Relaxed structures: Sr3Pt on amorphous HfSiO4

The learned potential PET-MAD made the oxide and the electrode by melting and quenching. DFT then relaxed the atoms toward forces of 0.1 eV/Å.

A periodic stack of oxide and electrode (Hf19O76Pt7Si19Sr19), relaxed in r2SCAN:
140
Lattice="10.5 0 0 0 10.5 0 0 0 25.285" pbc="T T T"
O 1.089 0.388 0.334
Si 10.216 1.268 0.325
O 7.818 6.886 0.356
O 6.868 2.182 0.512
O 2.629 8.832 0.601
O 5.804 8.981 0.556
Hf 10.023 7.686 1.042
Hf 5.694 0.585 1.157
O 3.799 6.405 1.159
Si 7.018 8.113 1.173
O 8.395 8.973 1.307
O 0.296 5.903 1.484
O 3.766 0.633 1.739
O 9.646 1.321 1.819
O 5.807 4.849 1.76
O 8.793 4.176 1.98
Hf 2.079 9.899 2.116
Si 4.275 5.309 2.185
Hf 6.984 3.446 2.27
O 3.328 3.998 2.335
O 0.146 9.144 2.325
O 6.933 0.076 2.618
Si 9.874 5.186 2.6
O 5.53 2.092 2.702
O 6.639 7.552 2.659
Hf 8.899 10.3 2.886
O 9.037 6.583 3.013
Hf 3.583 2.243 3.194
O 2.587 8.503 3.455
O 4.41 5.971 3.67
Si 7.803 7.336 3.77
O 2.192 0.78 3.869
O 0.078 4.58 3.921
O 8.411 8.731 4.292
O 6.946 3.861 4.38
O 8.89 1.052 4.456
Si 2.153 8.109 4.935
Sr 6.359 1.133 5.016
O 4.217 2.419 4.971
O 7.325 6.442 5.029
Si 3.936 5.907 5.185
O 0.912 7.071 5.156
O 2.682 4.91 5.453
Si 6.743 4.994 5.521
Si 2.397 0.409 5.573
Hf 0.709 5.171 5.701
O 3.474 7.41 5.683
O 1.52 9.427 5.691
O 5.189 5.258 6.025
Hf 9.786 1.674 6.053
O 1.278 1.473 6.242
Sr 9.602 8.448 6.428
O 9.861 3.645 6.51
O 7.494 4.66 6.936
Sr 3.555 3.183 7.105
O 9.868 6.006 7.19
Pt 8.232 0.436 7.61
Si 9.01 4.641 7.551
Sr 4.472 9.616 8.063
O 9.076 4.18 9.077
Sr 0.265 1.95 9.404
Sr 7.074 2.39 9.517
Sr 0.972 6.073 9.578
Sr 8.473 9.098 10.17
Sr 4.962 6.592 11.046
Pt 8.87 1.172 11.697
Sr 3.775 2.574 11.69
Sr 8.806 4.548 11.778
Pt 10.221 7.214 12.006
Sr 1.266 9.776 12.107
Pt 0.775 2.48 12.29
Pt 7.459 7.354 12.387
Pt 6.695 2.576 12.674
Sr 6.25 10.107 12.925
Sr 1.541 5.221 13.637
Sr 9.301 1.964 14.596
Sr 6.38 5.441 14.564
Sr 9.192 7.779 14.827
Pt 9.365 4.812 14.885
O 7.345 7.077 16.209
Si 7.227 7.593 17.704
Sr 8.913 4.476 17.91
O 7.405 9.194 17.903
Sr 1.691 1.87 18.257
O 5.882 6.997 18.389
O 8.537 6.935 18.554
O 2.884 5.521 18.938
O 0.29 8.552 18.971
O 5.04 10.422 19.071
O 5.911 3.988 19.225
O 0.194 5.876 19.199
Hf 4.819 5.654 19.317
Si 9.895 7.299 19.38
Hf 6.957 10.101 19.587
Si 1.584 5.257 19.893
O 7.116 1.602 19.98
O 1.381 3.652 19.976
O 2.604 9.827 20.048
O 3.313 1.769 20.144
Si 3.923 0.252 20.173
Si 6.767 3.169 20.34
O 8.343 3.653 20.29
O 0.618 1.142 20.352
Hf 0.698 9.591 20.686
Hf 9.231 1.812 20.764
O 7.019 8.525 20.776
O 9.56 7.725 20.963
O 4.892 5.92 21.176
O 1.702 5.926 21.328
O 4.814 0.133 21.577
Hf 1.957 2.405 21.592
O 6.126 3.232 21.838
Si 8.125 7.973 21.794
O 1.462 8.494 22.198
O 10.48 2.877 22.331
O 7.883 6.524 22.45
O 8.144 1.247 22.545
O 3.199 3.566 22.466
O 0.029 10.453 22.66
Hf 4.502 4.961 22.839
O 2.672 0.859 22.934
O 8.298 9.047 23.019
Si 4.209 0.27 23.07
Hf 1.317 6.684 23.152
Si 9.017 10.487 23.198
Hf 6.779 2.452 23.711
Si 10.028 3.687 23.704
O 3.872 9.338 23.71
O 8.373 3.829 23.805
O 0.065 5.184 23.782
O 3.066 5.957 23.786
O 5.564 6.651 23.921
Hf 1.731 9.502 24.012
O 5.272 1.03 24.073
Hf 7.278 5.728 24.106
O 5.864 4.176 24.16
O 0.223 8.021 24.547
O 9.066 0.446 24.752
Hf 3.893 7.548 24.838
O 10.474 2.721 24.939

A periodic stack of oxide and electrode (Hf19O76Pt7Si19Sr19), relaxed in r2SCAN:
140
Lattice="10.5 0 0 0 10.5 0 0 0 24.9304" pbc="T T T"
O 8.978 1.016 0.227
O 3.242 4.894 0.236
O 5.069 0.388 0.325
O 0.999 3.553 0.252
O 1.466 7.203 0.349
O 2.585 9.953 0.386
O 6.855 8.093 0.803
O 3.305 2.242 0.93
Hf 5.102 8.879 0.9
Si 2.445 3.695 0.952
Hf 8.29 6.816 0.993
Hf 0.973 9.01 1.076
O 9.698 5.252 1.399
Si 9.308 1.112 1.812
O 5.944 3.279 1.943
Hf 4.941 1.626 2.13
O 9.592 7.984 2.066
O 0.129 0.231 2.186
O 9.468 2.635 2.278
O 7.274 5.534 2.267
O 4.096 7.907 2.319
O 8.093 0.433 2.627
O 2.292 3.948 2.551
O 5.704 10.158 2.589
Si 6.382 4.396 3.046
Hf 9.224 4.384 3.136
O 1.828 9.04 3.097
Si 7.056 10.024 3.457
Si 3.204 8.32 3.561
Si 9.172 7.986 3.658
O 7.604 8.488 3.682
O 5.115 4.944 3.915
O 4.817 1.816 4.045
Si 1.763 3.517 4.007
O 7.521 3.815 4.062
O 1.525 1.939 4.191
O 9.309 6.437 4.191
Hf 0.796 0.112 4.3
O 0.364 4.303 4.335
O 2.772 7.082 4.541
O 10.002 8.983 4.581
O 4.011 9.344 4.566
O 6.877 0.098 4.95
O 2.851 4.038 5.097
Si 4.378 4.509 5.3
Hf 5.8 1.531 5.879
O 1.869 10.071 5.939
Hf 10.244 6.075 6.037
Si 3.445 9.751 6.026
Si 3.006 6.878 6.127
O 5.268 3.499 6.172
O 4.246 5.841 6.299
Sr 8.315 9.451 6.584
O 4.321 0.404 6.718
O 1.593 6.491 6.805
O 9.36 4.676 6.856
O 3.494 8.293 6.888
Sr 10.143 2.426 7.201
Sr 7 4.663 7.569
Pt 7.373 1.488 8.077
Sr 1.03 8.646 8.285
Sr 4.551 1.531 9.209
Sr 4.809 7.788 9.177
Pt 7.318 6.482 10.108
Pt 5.423 4.361 10.569
Sr 2.495 4.942 10.578
Sr 7.554 9.896 10.686
Sr 8.241 3.306 10.807
Pt 2.335 8.132 10.882
Sr 0.892 0.571 11.38
Pt 4.491 9.744 11.604
Sr 9.905 7.018 11.825
Sr 5.681 6.596 12.535
Sr 4.734 2.158 12.755
Pt 8.663 1.313 13.063
Pt 9.876 9.415 13.649
Sr 2.485 8.669 13.775
Sr 6.808 9.897 14.355
Sr 7.88 3.709 14.685
Sr 0.199 1.185 15.347
Sr 9.537 7.574 16.134
O 0.334 8.81 17.834
O 0.62 0.967 17.871
O 0.113 3.545 18.338
O 10.214 6.178 18.272
O 8.065 4.492 18.529
Sr 6.711 0.223 18.64
Si 0.193 10.146 18.791
Si 0.947 2.266 18.868
O 2.556 2.507 18.852
O 5.322 2.466 18.93
Si 9.635 4.777 18.859
Hf 0.909 7.54 19.368
O 9.175 10.103 19.371
Hf 6.358 4.126 19.516
O 2.919 7.888 19.635
Si 3.903 2.044 19.671
O 5.023 5.507 19.766
O 3.893 0.447 19.915
O 1.285 9.706 19.946
O 0.347 1.617 20.22
O 1.681 5.782 20.324
O 9.775 4.812 20.493
Hf 3.634 6.435 20.799
O 7.348 7.781 20.943
O 10.256 7.833 20.929
O 6.908 0.124 21.009
O 3.969 2.937 21.029
Hf 3.06 9.517 21.13
Hf 8.664 9.243 21.222
O 7.004 3.83 21.287
Si 0.685 4.903 21.289
O 4.753 8.086 21.441
O 1.37 3.488 21.453
Hf 0.748 1.695 22.146
Si 6.237 7.785 22.112
O 2.279 7.723 22.331
O 9.478 0.423 22.429
O 3.366 5.125 22.42
O 2.04 0.144 22.469
Si 6.274 0.154 22.488
Si 3.576 3.486 22.514
O 4.649 0.245 22.582
O 0.458 5.51 22.787
O 6.152 6.332 22.829
O 6.66 9.115 23.028
Hf 6.535 4.408 23.087
Hf 0.013 7.768 23.064
O 7.149 1.285 23.328
O 2.539 2.465 23.264
O 9.726 2.668 23.294
O 4.934 3.308 23.403
Si 8.765 1.333 23.599
Hf 2.872 6.57 24.091
Hf 3.411 0.812 24.195
O 9.211 6.627 24.174
O 7.949 4.262 24.378
Hf 9.949 4.565 24.434
O 4.312 7.782 24.393
O 10.485 9.25 24.362

A periodic stack of oxide and electrode (Hf19O76Pt7Si19Sr19), relaxed in r2SCAN:
140
Lattice="10.5 0 0 0 10.5 0 0 0 24.6006" pbc="T T T"
Hf 7.696 2.519 0.001
O 8.412 4.392 0
O 5.229 9.345 0.287
O 3.383 5.404 0.489
Hf 0.792 2.234 0.652
Hf 9.88 5.747 0.779
O 0.991 6.992 1.012
O 7.761 9.191 0.972
Si 1.883 8.312 1.092
O 9.379 1.8 1.158
O 5.701 6.965 1.537
Si 4.94 8.42 1.58
O 3.381 7.946 1.785
O 8.616 6.729 1.889
O 7.164 2.562 2.098
Hf 4.345 5.65 2.101
O 1.163 9.424 2.061
O 1.897 2.234 2.256
O 4.506 3.465 2.357
O 10.363 4.478 2.46
O 4.117 0.912 2.846
Hf 7.783 8.255 2.78
Si 3.33 2.296 2.919
O 5.656 9.024 2.877
Si 6.03 3.236 3.011
Hf 8.617 1.414 3.252
O 6.419 4.811 3.296
Si 0.404 9.587 3.482
O 10.385 0.6 3.707
O 9.625 8.598 3.67
O 7.466 10.409 3.667
O 3.445 5.971 3.83
Si 10.407 4.748 4.021
Hf 5.364 0.141 4.216
O 5.878 2.292 4.289
O 3.096 2.97 4.365
O 0.873 6.027 4.488
O 7.176 7.065 4.525
O 8.953 5.207 4.593
Si 7.321 5.447 4.6
O 1.451 9.24 4.687
O 8.403 2.284 4.974
O 0.549 3.524 4.95
O 4.234 9.096 5.018
Si 2.421 6.074 5.051
Si 2.079 3.316 5.548
Si 2.755 8.987 5.631
O 6.754 4.628 5.86
O 2.533 7.381 5.996
Sr 9.854 7.515 5.991
O 2.575 4.802 6.082
O 5.797 0.54 6.247
Hf 6.67 2.623 6.293
Sr 10.05 1.482 6.596
O 2.081 2.209 6.699
Sr 6.056 8.298 6.781
Hf 3.923 1.1 6.98
O 2.667 9.887 6.968
O 4.917 2.85 7.223
Sr 4.086 4.871 8.374
Sr 2.283 9.014 9.234
Pt 4.958 7.65 9.388
Sr 6.496 10.323 10.185
Sr 7.514 6.256 10.395
Sr 0.873 5.135 11.254
Sr 4.143 7.725 12.384
Sr 9.8 9.023 12.514
Pt 8.967 5.553 13.119
Pt 7.194 7.605 13.116
Pt 6.86 10.272 13.061
Sr 3.806 1.315 13.303
Sr 8.799 2.394 13.314
Pt 0.931 6.815 13.613
Sr 5.992 4.734 13.922
Pt 6.288 1.744 14.795
Sr 1.854 4.55 15.305
Sr 5.988 9.254 15.604
Sr 1.847 8.513 15.819
Sr 8.78 6.732 15.858
Pt 4.477 3.253 15.951
O 1.751 6.241 17.104
O 7.004 7.768 17.389
Sr 4.679 5.701 17.752
O 0.183 8.137 17.946
Sr 6.398 2.086 18.048
O 9.76 5.681 18.179
Si 0.639 6.549 18.202
O 5.762 9.884 18.423
O 8.543 9.635 18.494
Si 7.116 8.801 18.611
O 3.208 0.134 18.857
Si 10.037 9.226 19.047
O 0.566 10.489 18.967
O 6.45 4.426 19.105
O 3.822 8.04 19.202
Si 4.366 9.56 19.303
O 1.715 2.357 19.387
Si 1.865 0.762 19.547
Hf 8.356 4.771 19.593
O 8.571 2.767 19.682
O 1.291 6.336 19.707
O 3.406 4.767 19.992
O 6.857 8.301 20.09
Hf 1.555 4.109 20.359
O 10.004 8.521 20.469
O 5.221 6.178 20.736
O 5.724 2.138 20.822
Hf 3.285 6.803 20.811
O 4.653 9.917 20.878
O 7.874 0.564 20.978
Hf 5.484 4.139 20.956
O 10.141 4.743 20.977
O 8.435 6.471 21.035
Si 8.695 1.94 21.084
O 2.035 0.491 21.234
O 10.242 1.533 21.254
Hf 0.026 6.858 21.476
O 1.905 8.21 21.586
Hf 6.111 0.48 21.822
Hf 6.552 7.244 21.757
O 1.959 5.634 22.043
Si 1.067 1.514 22.129
O 1.699 3.017 22.067
O 4.323 7.782 22.371
O 8.324 2.686 22.539
Hf 8.425 4.906 22.533
Hf 3.146 9.363 22.586
O 4.22 3.688 22.656
O 6.794 8.934 22.889
O 4.368 0.888 23.043
O 9.85 6.376 23.353
O 0.886 1.041 23.637
Hf 2.469 4.478 23.617
Si 4.36 2.385 23.707
O 7.056 0.631 23.85
O 2.287 9.032 24.313
Si 6.8 9.605 24.37
O 2.957 2.615 24.502
O 5.709 2.741 24.504
O 0.71 4.072 24.537

A periodic stack of oxide and electrode (Hf19O76Pt7Si19Sr19), relaxed in r2SCAN:
140
Lattice="10.5 0 0 0 10.5 0 0 0 24.082" pbc="T T T"
Hf 3.434 5.951 0.001
O 3.29 3.929 0.05
Si 10.447 2.258 0.158
O 8.85 2.126 0.316
O 0.624 0.787 0.358
Hf 4.459 2.332 0.412
O 9.335 6.809 0.384
O 3.637 0.304 0.781
O 6.318 2.574 0.932
O 6.854 7.551 1.016
Hf 0.527 7.253 1.151
O 9.756 9.208 1.185
Si 7.826 2.921 1.28
O 8.187 4.47 1.268
O 1.704 5.679 1.264
O 0.485 3.096 1.468
Si 0.354 10.309 1.594
O 1.697 9.312 1.77
O 4.087 6.214 1.91
Hf 8.153 6.278 2.035
Si 3.186 10.015 2.139
O 3.699 2.479 2.185
Hf 2.334 3.893 2.21
O 4.335 8.937 2.375
O 8.251 2.29 2.802
O 10 6.67 2.861
O 0.145 0.6 2.993
O 6.721 0.095 3.143
Si 3.745 6.34 3.483
O 2.856 0.215 3.599
Hf 10.361 2.812 3.611
O 7.394 5.315 3.636
O 7.719 7.998 3.615
O 0.795 4.585 3.746
Hf 5.794 8.881 3.656
O 2.328 7.121 3.843
Si 7.421 1.323 3.887
O 3.386 4.764 3.885
O 4.941 7.054 4.336
Hf 0.686 6.376 4.642
O 10.28 8.497 4.738
O 8.683 0.712 4.836
O 6.51 2.192 4.842
Si 8.718 8.012 4.874
Hf 0.673 0 4.981
Si 3.598 0.334 5.115
O 9.123 3.842 5.1
Si 7.987 4.988 5.063
O 4.893 9.875 5.127
O 0.785 2.043 5.257
Hf 2.324 3.633 5.339
O 3.794 1.892 5.547
O 8.873 6.462 5.495
O 8.018 8.953 6.038
O 2.352 10.225 5.997
O 6.844 4.706 6.195
O 1.31 5.224 6.169
Hf 5.441 3.129 6.275
Si 8.551 0.008 6.358
O 3.932 4.351 6.533
O 10.143 10.376 6.711
Sr 4.979 6.603 6.854
O 7.732 0.859 7.375
Sr 8.993 3.068 7.564
Sr 8.934 7.437 8.268
Sr 1.333 10.264 8.697
Sr 1.788 5.148 8.795
Pt 6.197 7.594 9.409
Sr 6.651 0.167 9.453
Pt 9.503 5.107 10.016
Sr 6.417 4.6 10.176
Pt 0.544 7.747 10.447
Pt 9.475 10.051 10.546
Sr 3.66 7.979 10.957
Pt 3.564 5.024 11.316
Sr 9.898 2.481 11.379
Sr 3.542 2.152 11.749
Sr 8.103 7.605 11.815
Sr 0.866 5.588 12.652
Pt 8.17 4.596 12.96
Sr 0.603 9.76 12.992
Sr 5.273 5.391 13.67
Sr 7.353 1.795 14.064
Pt 9.94 3.263 14.706
Sr 8.671 5.745 15.776
Sr 2.241 3.922 16.015
O 9.761 7.867 16.889
Sr 3.659 8.153 17.125
Si 0.778 7.053 17.194
O 6.289 1.171 17.459
O 4.194 2.868 17.466
O 7.813 9.527 17.531
Sr 9.707 2.182 17.657
Si 9.316 9.043 17.927
O 10.284 10.342 17.994
O 0.131 5.767 18.116
Si 5.609 2.503 18.178
O 1.457 3.161 18.18
O 1.535 8.163 18.2
O 6.844 3.55 18.414
Si 6.71 10.377 18.36
O 5.375 9.412 18.539
O 2.552 0.369 18.988
Hf 2.988 2.25 19.15
O 2.855 5.185 19.399
O 9.536 8.464 19.453
Hf 0.865 4.713 19.602
Hf 1.042 9.735 19.625
O 5.04 2.183 19.698
O 4.292 7.391 19.664
O 7.244 0.339 19.794
O 6.883 7.897 19.994
Si 5.432 8.534 19.957
O 10.055 3.229 20.196
Hf 6.885 4.107 20.376
Si 3.898 5.936 20.359
O 8.302 5.415 20.495
O 5.226 5.118 20.669
O 0.38 0.75 20.809
O 1.979 2.928 20.788
Hf 8.572 7.315 20.858
O 1.785 8.531 21.039
O 0.566 6.144 21.081
Si 0.491 2.304 21.184
O 5.104 9.537 21.189
Hf 6.626 0.826 21.677
O 7.169 2.699 21.659
O 3.103 6.281 21.776
Si 1.615 7.149 21.812
O 9.602 8.283 22.258
O 7.152 7.447 22.606
O 4.824 1.254 22.72
O 0.306 2.724 22.753
O 7.996 10.472 22.751
Hf 4.32 9.822 23.08
O 1.653 7.284 23.444
O 4.564 7.865 23.642
O 5.454 5.577 23.715
Si 6.022 7.071 23.735
Hf 8.406 8.795 23.659

A periodic stack of oxide and electrode (Hf19O76Pt7Si19Sr19), relaxed in r2SCAN:
140
Lattice="10.5 0 0 0 10.5 0 0 0 25.1359" pbc="T T T"
O 5.188 2.314 0.041
O 1.035 5.449 0.067
Hf 2.983 5.991 0.075
Hf 7.737 6.088 0.184
O 1.128 9.28 0.352
O 6.412 4.633 0.579
O 3.913 7.791 0.593
O 9.641 2.39 0.679
Si 5.449 3.483 1.109
O 3.925 4.074 1.42
O 8.907 9.98 1.506
O 8.975 5.31 1.624
O 7.309 7.266 1.901
Si 1.324 9.238 1.966
O 5.532 9.424 1.982
O 2.584 5.96 2.142
Si 4.242 8.468 2.089
Hf 9.616 1.306 2.262
Hf 0.369 5.685 2.252
O 2.869 9.25 2.417
O 5.977 2.946 2.537
O 0.538 7.918 2.545
O 0.805 0.168 2.659
O 1.476 3.77 2.728
Si 2.921 4.452 2.664
Hf 7.35 9.175 2.689
O 7.784 1.152 3.088
O 4.481 7.405 3.286
Hf 8.127 5.917 3.421
Si 7.045 2.495 3.668
O 10.303 2.082 4.028
O 8.095 3.733 3.986
O 3.742 4.379 4.11
O 8.378 8.108 4.12
O 3.352 0.856 4.541
O 1.068 5.866 4.459
Hf 10.332 7.479 4.491
Hf 1.387 0.93 4.622
Hf 10.37 4.142 4.669
O 1.111 9.294 4.831
O 6.338 6.009 4.98
Hf 4.488 6.456 4.988
O 6.298 2.183 5.059
O 9.132 5.786 5.379
O 1.769 3.098 5.462
Hf 4.845 0.913 5.747
Si 3.228 3.794 5.65
O 3.46 5.22 6.399
O 4.135 2.72 6.463
Sr 7.274 4.205 6.458
O 4.487 7.804 6.461
Sr 7.383 8.032 6.459
Si 0.879 9.323 6.461
O 0.92 0.45 6.612
O 10.086 8.348 6.593
O 2.074 8.594 7.285
O 4.172 10.299 7.338
Si 3.703 8.736 7.568
Sr 0.094 6.148 7.802
Sr 1.711 2.158 8.324
Sr 4.435 5.549 8.794
Pt 7.653 6.156 8.879
O 3.961 8.241 9.071
Sr 8.8 3.442 9.753
Sr 5.343 10.315 9.945
Pt 1.461 4.638 10.122
Sr 9.301 9.448 10.444
Pt 5.978 3.251 10.564
Pt 9.804 6.423 10.679
Sr 2.274 7.503 11.068
Pt 0.486 2.012 11.184
Sr 6.882 6.299 11.83
Sr 3.43 3.19 11.985
Pt 7.079 9.357 12.372
Sr 7.34 1.796 12.864
Sr 0.043 4.539 12.956
Pt 10.348 7.685 13.027
Sr 0.793 0.14 13.505
Sr 4.696 9.608 13.939
Sr 8.2 8.171 15.049
Sr 1.859 7.024 15.187
Sr 4.071 3.383 16.555
O 8.323 7.297 17.402
O 10.063 9.379 17.844
Hf 6.799 5.873 17.93
Sr 3.867 9.709 18.041
O 7.944 4.318 18.14
O 4.919 5.111 18.223
Si 9.214 8.127 18.469
O 1.648 0.93 18.828
O 9.274 2.104 18.965
Hf 10.259 0.422 19.117
O 3.22 3.07 19.167
Si 8.812 3.623 19.331
O 10.175 7.15 19.308
O 8.242 8.991 19.496
O 10.138 4.514 19.625
O 1.905 5.846 19.635
O 6.771 6.863 19.631
O 5.561 9.258 19.703
Hf 3.632 4.981 19.752
Si 2.665 1.702 19.856
O 3.866 0.647 20.102
Si 0.341 5.901 20.107
Si 6.852 8.385 20.115
O 7.874 3.629 20.654
O 10.472 10.321 20.922
O 6.617 1.372 21.098
O 4.691 5.816 21.224
O 1.903 1.948 21.268
Hf 5.254 0.032 21.422
O 0.216 6.1 21.693
O 6.888 8.736 21.724
Si 7.069 2.781 21.775
O 3.2 4.018 21.826
O 5.819 3.69 22.297
Si 4.612 4.748 22.433
Si 0.422 10.013 22.439
Si 2.124 2.962 22.517
O 2.028 9.909 22.635
O 4.622 1.15 22.877
O 0.677 3.52 22.891
O 8.032 2.49 23.031
O 10.297 8.58 22.966
O 4.88 9.01 23.132
Si 6.446 8.478 23.316
O 10.182 0.494 23.536
Hf 0.15 6.543 23.625
O 2.163 7.22 23.815
O 2.772 2.507 23.928
O 4.237 5.171 23.918
O 6.618 6.999 23.863
Hf 9.582 3.129 23.982
O 9.073 5.055 24.006
O 7.434 9.488 24.121
Hf 2.995 9.112 24.162
Si 4.048 1.55 24.318
Hf 9.34 9.452 24.687
O 9.331 7.459 24.938
O 3.521 0.261 25.109

A periodic stack of oxide and electrode (Hf19O76Pt7Si19Sr19), relaxed in r2SCAN:
140
Lattice="10.5 0 0 0 10.5 0 0 0 24.9598" pbc="T T T"
O 5.134 3.274 0.118
O 3.172 5.292 0.078
Si 3.575 3.711 0.151
O 7.135 4.873 0.215
Si 6.306 6.286 0.205
O 3.158 7.946 0.208
Si 2.774 9.523 0.236
Si 6.744 3.296 0.342
O 7.184 7.556 0.591
O 10.436 5.694 0.898
Si 10.206 9.906 0.891
O 6.545 10.301 0.905
Si 3.527 6.573 1.038
O 1.37 9.85 1.087
O 3.857 10.354 1.097
O 5.106 6.322 1.319
O 9.455 8.677 1.538
O 3.014 3.199 1.579
O 7.387 2.754 1.702
O 9.954 0.712 1.82
Si 5.246 10.456 1.956
Hf 7.564 8.716 2.164
O 0.177 2.976 2.251
O 2.707 6.597 2.401
Hf 0.115 4.899 2.714
O 5.21 1.288 2.821
Hf 8.855 2.202 2.859
O 5.503 9.155 2.935
Hf 1.167 0.851 3.037
Si 3.061 3.448 3.158
O 7.983 10.485 3.394
O 7.753 7.431 3.597
O 8.992 4.172 3.74
O 1.914 4.457 3.67
O 2.68 2.002 3.833
O 4.506 3.778 3.825
O 1.175 9.776 4.028
O 0.373 6.386 4.191
O 10.357 1.566 4.436
Hf 2.668 6.616 4.414
O 4.706 6.728 4.567
O 7.771 2.102 4.677
Hf 4.698 1.64 4.771
Si 7.627 0.464 4.897
Hf 4.87 8.756 5.076
O 3.626 10.482 5.068
Si 7.614 7.137 5.152
O 6.116 0.199 5.385
O 7.162 5.583 5.364
Hf 5.121 4.843 5.541
Hf 8.323 3.855 5.689
Si 10.421 6.547 5.758
Hf 2.081 9.366 5.825
O 9.03 7.38 5.941
O 8.78 0.071 5.981
Si 10.06 1.102 6.018
O 3.11 5.377 5.979
O 6.618 8.09 5.978
O 4.232 2.866 6.273
O 1.18 7.464 6.297
O 10.122 5.08 6.393
Sr 1.853 3.361 6.491
O 0.925 0.492 6.597
O 9.62 2.501 6.751
O 3.716 8.61 6.772
Sr 2.936 6.695 8.098
Sr 7.347 7.507 8.312
Sr 5.231 3.212 8.571
Sr 9.934 3.837 9.042
Pt 2.494 4.266 9.637
Pt 7.345 5.04 9.902
Sr 4.976 6.163 11.518
Sr 7.172 2.979 12.023
Sr 9.046 6.555 11.964
Sr 2.644 2.99 12.37
Sr 5.703 9.992 13.559
Sr 9.875 0.166 13.684
Pt 6.697 7.126 13.765
Pt 4.998 2.343 14.273
Pt 7.612 1.866 14.618
Sr 2.745 7.725 15.233
Sr 9.731 3.818 15.267
Sr 5.881 4.925 15.48
Sr 8.692 7.658 16.026
Pt 5.812 8.237 16.046
Sr 2.738 1.601 16.216
Sr 6.509 0.763 17.128
Pt 3.87 9.577 17.223
Si 8.288 5.102 17.747
O 9.427 3.811 17.849
O 1.923 2.426 18.529
O 9.23 6.375 18.456
O 10.274 0.972 18.778
Sr 1.365 9.405 18.848
O 7.024 4.878 18.852
Sr 5.653 7.922 19.013
Hf 0.073 3.054 19.257
O 4.098 3.473 19.511
O 7.844 0.076 19.56
O 6.248 2.039 19.832
Si 2.885 2.514 19.861
Si 9.323 0.609 20.014
Si 9.88 6.304 19.963
O 0.88 6.993 20.095
Hf 5.897 4.012 20.216
O 10.009 4.746 20.365
Si 6.647 0.668 20.545
O 9.235 2.16 20.633
O 5.534 10.013 20.616
O 3.248 1.196 20.765
O 1.712 3.275 20.791
O 8.947 7.285 20.881
O 9.965 10.062 21.029
O 4.738 5.333 21.325
O 1.946 9.262 21.358
O 6.482 7.212 21.466
O 7.15 3.958 21.783
Hf 1.882 7.234 21.812
Hf 3.833 10.045 21.763
O 7.357 1.005 22
Si 7.956 7.508 22.148
O 3.915 7.704 22.072
Si 5.148 6.606 22.2
Hf 8.472 2.833 22.479
O 0.365 1.592 22.744
Hf 1.273 3.366 22.731
Hf 0.507 10.087 22.732
O 1.403 5.491 22.771
O 7.794 8.961 22.828
O 0.516 7.871 23.152
O 8.45 6.473 23.278
O 5.158 10.299 23.286
O 9.894 4.025 23.363
O 5.534 6.405 23.74
O 2.461 10.059 23.693
Hf 6.963 10.475 23.788
O 2.779 3.005 23.908
Hf 10.236 6.021 23.951
O 7.405 2.261 24.172
O 9.75 10.183 24.34
